Relaxed point defects in GaAl3N4 (Cm)

Each is one defect in a periodic cell, named by the atoms that it adds and removes. Nearby atoms may have rearranged, and its site needn't be the most stable one. Unless it was free, the lattice is the bulk crystal's, which may come from another functional.

Al in place of one N atom (Al25Ga8N31, charge +3, atomic moments summing to 0.5 μB), loosely relaxed in r2SCAN:
64
Lattice="-8.2795 -1.5627 4.7637 0.5964 -1.5627 9.5342 -5.7185 7.8135 -0.0023" pbc="T T T"
Al -3.088 3.144 0.436
N -4.004 4.687 0.98
N -1.317 0.013 1.421
Al -1.382 1.667 2.391
Al -7.094 6.182 2.39
Al -4.429 1.614 2.78
Al -4.398 4.717 2.826
N -5.323 0.018 3.293
N -5.378 3.154 3.333
N -5.445 6.21 3.336
N -2.763 1.674 3.643
N -8.439 3.057 3.616
N -8.458 6.259 3.685
Ga -2.627 0.123 4.628
Ga -8.341 4.589 4.631
Ga -8.273 1.574 4.843
Al -5.677 0.059 5.114
Al -11.401 4.634 5.116
Al -5.676 3.143 5.211
Al -5.641 6.246 5.198
N -6.52 -1.563 5.709
N -1.01 -0.088 5.779
N -6.561 1.572 5.754
N -6.72 4.764 5.779
N -9.712 1.65 6.118
N -4.021 3.106 6.135
N -3.985 -0.13 6.17
N -9.702 4.837 6.185
Al -8.309 6.258 6.415
Al -4.993 -1.548 7.094
Al -3.868 1.524 7.202
Al -9.565 3.185 7.217
Al -3.832 4.664 7.164
Al -7.474 -1.556 7.381
Al -6.955 1.516 7.611
Al -1.132 0.094 7.7
Al -6.847 4.576 7.695
N -8.029 0.033 8.105
N -2.193 1.57 8.1
N -7.887 3.098 8.106
N -7.691 6.244 8.134
N -10.984 3.256 8.45
N -5.26 1.435 8.452
N -5.173 4.608 8.464
Ga -5.152 6.221 9.485
Ga -5.1 -0.18 9.566
Ga -10.883 1.653 9.571
Ga -5.117 3.022 9.591
Ga -10.799 4.841 9.594
Al -2.447 -1.562 9.972
Al -8.261 -0.014 9.971
Al -8.215 3.088 9.967
N -3.357 -0.001 10.501
N -9.17 1.545 10.48
N -9.053 4.684 10.512
N -6.582 -0.05 10.859
N -6.561 3.083 10.877
N -12.282 4.681 10.893
Al -6.406 -1.57 11.935
Al -6.425 1.525 11.905
Al -9.537 1.543 12.306
Al -9.524 4.694 12.318
N -10.437 3.12 12.831
N -7.743 -1.54 13.242

Al in place of one N atom (Al25Ga8N31, charge +1, atomic moments summing to 0.5 μB), loosely relaxed in r2SCAN:
64
Lattice="-8.2795 -1.5627 4.7637 0.5964 -1.5627 9.5342 -5.7185 7.8135 -0.0023" pbc="T T T"
Al -3.004 3.175 0.379
N -4.025 4.712 0.847
N -1.226 0.004 1.412
Al -1.376 1.629 2.397
Al -7.06 6.187 2.383
Al -4.569 4.4 2.618
Al -4.35 1.533 2.845
Al -10.046 6.259 2.831
N -5.259 6.153 3.233
N -5.313 -0.016 3.301
N -5.451 2.998 3.322
N -2.692 1.52 3.713
N -8.452 3.145 3.663
N -8.381 6.229 3.704
Ga -8.226 1.556 4.74
Ga -2.54 -0.023 4.821
Ga -2.586 3.144 4.756
Ga -8.292 4.675 4.81
Al -11.394 4.702 5.06
Al -5.609 0.001 5.173
Al -5.647 3.108 5.195
Al -5.573 6.246 5.153
N -12.317 6.263 5.542
N -0.807 -0.016 5.677
N -6.541 1.542 5.718
N -6.558 4.695 5.691
N -9.621 1.548 6.026
N -3.983 3.128 6.092
N -3.978 -0.034 6.153
N -9.797 4.673 6.19
Al -9.496 3.005 7.127
Al -7.434 -1.505 7.202
Al -3.856 1.563 7.16
Al -3.829 -1.527 7.271
Al -1.2 0.032 7.519
Al -6.937 4.689 7.536
Al -6.911 1.531 7.565
Al -11.345 4.624 7.768
N -7.954 0.039 8.049
N -2.167 1.575 8.029
N -2.128 -1.538 8.111
N -11.103 2.839 8.096
N -7.872 3.118 8.065
N -5.244 4.678 8.334
N -5.235 1.509 8.43
Ga -5.13 6.261 9.38
Ga -5.144 3.117 9.469
Ga -5.027 -0.042 9.637
Ga -10.589 5.348 9.776
Al -8.2 0.013 9.92
Al -8.182 3.148 9.941
Al -2.353 -1.475 10.01
N -9.133 1.599 10.433
N -3.214 0.107 10.603
N -8.91 4.758 10.582
N -12.192 4.738 10.832
N -6.588 0.04 10.875
N -6.504 3.098 10.863
Al -12.098 3.149 11.847
Al -6.395 -1.521 11.899
Al -6.494 1.537 11.925
Al -9.506 1.571 12.283
N -10.434 3.139 12.778
N -7.808 -1.53 13.123

Al in place of one N atom (Al25Ga8N31, charge +5, atomic moments summing to 0.5 μB), loosely relaxed in r2SCAN:
64
Lattice="-8.2795 -1.5627 4.7637 0.5964 -1.5627 9.5342 -5.7185 7.8135 -0.0023" pbc="T T T"
Al -3.08 3.153 0.425
N -4.014 4.68 0.975
N -1.261 0.007 1.466
Al -7.107 6.137 2.416
Al -4.443 1.608 2.792
Al -4.414 4.695 2.811
Al -10.129 6.261 2.805
N -5.327 0.013 3.308
N -5.388 3.149 3.329
N -5.427 6.208 3.333
N -2.768 1.666 3.625
N -8.451 3.045 3.611
N -8.463 6.251 3.693
Ga -2.629 0.126 4.615
Ga -8.348 4.567 4.625
Ga -8.271 1.579 4.841
Ga -2.612 3.171 4.812
Al -5.673 0.092 5.125
Al -11.394 4.613 5.121
Al -5.683 3.153 5.208
Al -5.631 6.248 5.189
N -1.011 -0.1 5.78
N -6.567 1.586 5.753
N -6.727 4.786 5.786
N -6.436 -1.557 5.869
N -9.714 1.652 6.111
N -4.026 3.111 6.13
N -3.959 -0.124 6.157
N -9.676 4.83 6.166
Al -8.186 6.255 6.392
Al -4.879 -1.553 6.982
Al -9.66 0.146 7.17
Al -3.849 1.533 7.186
Al -9.552 3.186 7.199
Al -3.838 4.65 7.178
Al -7.678 -1.565 7.288
Al -6.97 1.535 7.595
Al -1.13 0.108 7.708
Al -6.85 4.572 7.704
N -8 0.025 8.105
N -2.194 1.572 8.1
N -7.894 3.101 8.105
N -7.682 6.249 8.155
N -5.266 1.493 8.418
N -10.99 3.203 8.413
N -5.17 4.63 8.477
Ga -5.184 6.238 9.452
Ga -5.124 3.066 9.599
Ga -5.117 0.088 9.652
Ga -10.818 4.573 9.677
Al -2.442 -1.561 9.975
Al -8.27 -0.024 9.966
Al -8.216 3.074 9.956
N -3.392 -0.015 10.48
N -9.175 1.539 10.474
N -9.093 4.7 10.491
N -6.581 -0.056 10.852
N -6.574 3.075 10.876
N -12.273 4.681 10.889
Al -6.391 -1.571 11.939
Al -6.441 1.525 11.924
Al -9.545 1.544 12.305
N -10.447 3.128 12.836
N -7.726 -1.538 13.24

Al in place of one N atom (Al25Ga8N31, charge -1, atomic moments summing to 0.5 μB), loosely relaxed in r2SCAN:
64
Lattice="-8.2795 -1.5627 4.7637 0.5964 -1.5627 9.5342 -5.7185 7.8135 -0.0023" pbc="T T T"
Al -3.025 3.196 0.398
N -3.982 4.723 0.953
N -1.377 0.01 1.34
Al -1.433 1.647 2.33
Al -7.158 6.189 2.34
Al -6.994 3.128 2.403
Al -4.379 1.565 2.824
Al -4.379 4.692 2.805
Al -10.1 6.227 2.832
N -5.519 6.145 3.243
N -5.325 -0.009 3.281
N -5.333 3.115 3.314
N -8.397 3.134 3.631
N -2.72 1.525 3.657
N -8.442 6.238 3.68
Ga -2.506 -0.005 4.742
Ga -8.241 1.582 4.761
Ga -2.543 3.04 4.801
Ga -8.242 4.669 4.758
Al -5.59 6.233 5.139
Al -5.63 -0.017 5.172
Al -5.605 3.116 5.183
Al -11.352 4.727 5.199
N -6.656 -1.546 5.552
N -0.791 -0.007 5.67
N -6.533 1.556 5.702
N -6.54 4.67 5.694
N -3.928 0.024 6.049
N -9.67 1.635 6.048
N -3.96 3.105 6.115
N -9.655 4.692 6.071
Al -9.348 6.277 7.044
Al -3.864 1.549 7.164
Al -9.573 3.148 7.168
Al -3.849 4.642 7.191
Al -7.467 -1.56 7.282
Al -1.166 0.047 7.517
Al -6.903 4.66 7.535
Al -6.944 1.559 7.551
N -2.039 -1.546 8.047
N -8.073 0.11 7.998
N -2.171 1.563 8.053
N -7.896 3.142 8.059
Al -5.483 -1.585 8.415
N -5.252 1.703 8.405
N -10.964 2.967 8.412
N -5.261 4.68 8.402
Ga 0.531 -1.527 9.404
Ga -4.971 0.198 9.612
Ga -5.105 3.186 9.569
Ga -10.714 4.469 9.654
Al -2.548 -1.559 9.904
Al -8.139 -0.011 9.888
Al -8.156 3.061 9.932
N -9.103 1.525 10.472
N -3.253 0.087 10.569
N -8.973 4.607 10.579
N -6.532 3.077 10.845
N -6.517 0.038 10.891
N -12.263 4.613 10.932
Al -6.38 -1.568 11.869
Al -9.483 1.56 12.314
N -10.45 3.098 12.849
N -7.79 -1.496 13.124

Al in place of one N atom (Al25Ga8N31, charge -3, atomic moments summing to 0.6 μB), loosely relaxed in r2SCAN:
64
Lattice="-8.2795 -1.5627 4.7637 0.5964 -1.5627 9.5342 -5.7185 7.8135 -0.0023" pbc="T T T"
Al -3.004 3.184 0.396
N -3.95 4.728 0.944
N -1.411 -0.046 1.296
Al -1.53 1.605 2.24
Al -7.108 6.213 2.328
Al -6.984 3.126 2.387
Al -4.355 1.56 2.826
Al -4.374 4.683 2.786
Al -10.092 6.222 2.801
N -5.46 6.165 3.238
N -5.328 -0.017 3.265
N -5.319 3.117 3.335
N -8.395 3.158 3.627
N -8.423 6.238 3.648
N -2.712 1.542 3.691
Ga -2.504 -0.008 4.729
Ga -8.245 1.581 4.724
Ga -8.235 4.675 4.749
Ga -2.546 3.078 4.783
Al -5.578 6.225 5.141
Al -5.626 -0.028 5.164
Al -5.596 3.101 5.194
Al -11.334 4.724 5.189
N -12.351 6.251 5.576
N -0.808 -0.036 5.654
N -6.548 1.543 5.656
N -6.532 4.654 5.684
N -3.917 0.017 5.998
N -9.636 1.668 6.036
N -9.643 4.691 6.036
N -3.946 3.099 6.109
Al -3.875 1.513 7.143
Al -9.391 6.261 7.051
Al -9.577 3.171 7.152
Al -3.854 4.61 7.216
Al -7.28 -1.535 7.386
Al -1.157 0.015 7.509
Al -6.999 1.547 7.503
Al -6.874 4.642 7.538
N -8.125 0.09 7.954
N -2.168 1.551 8.039
N -7.72 6.239 7.994
N -7.914 3.145 8.05
N -5.321 1.749 8.257
N -10.975 3.019 8.396
N -5.247 4.637 8.439
Al -5.311 -1.352 8.59
Ga -5.187 6.242 9.452
Ga -5.108 3.089 9.582
Ga -10.803 4.556 9.638
Al -2.608 -1.585 9.834
Al -8.182 -0.026 9.865
Ga -5.033 0.418 9.873
Al -8.174 3.072 9.925
N -9.125 1.539 10.449
N -9.025 4.585 10.551
N -2.997 0.043 10.671
N -6.56 3.099 10.856
N -6.744 0.019 11.033
N -12.309 4.57 10.982
Al -6.412 -1.589 11.875
Al -9.47 1.552 12.296
N -10.44 3.091 12.842
N -7.804 -1.545 13.162
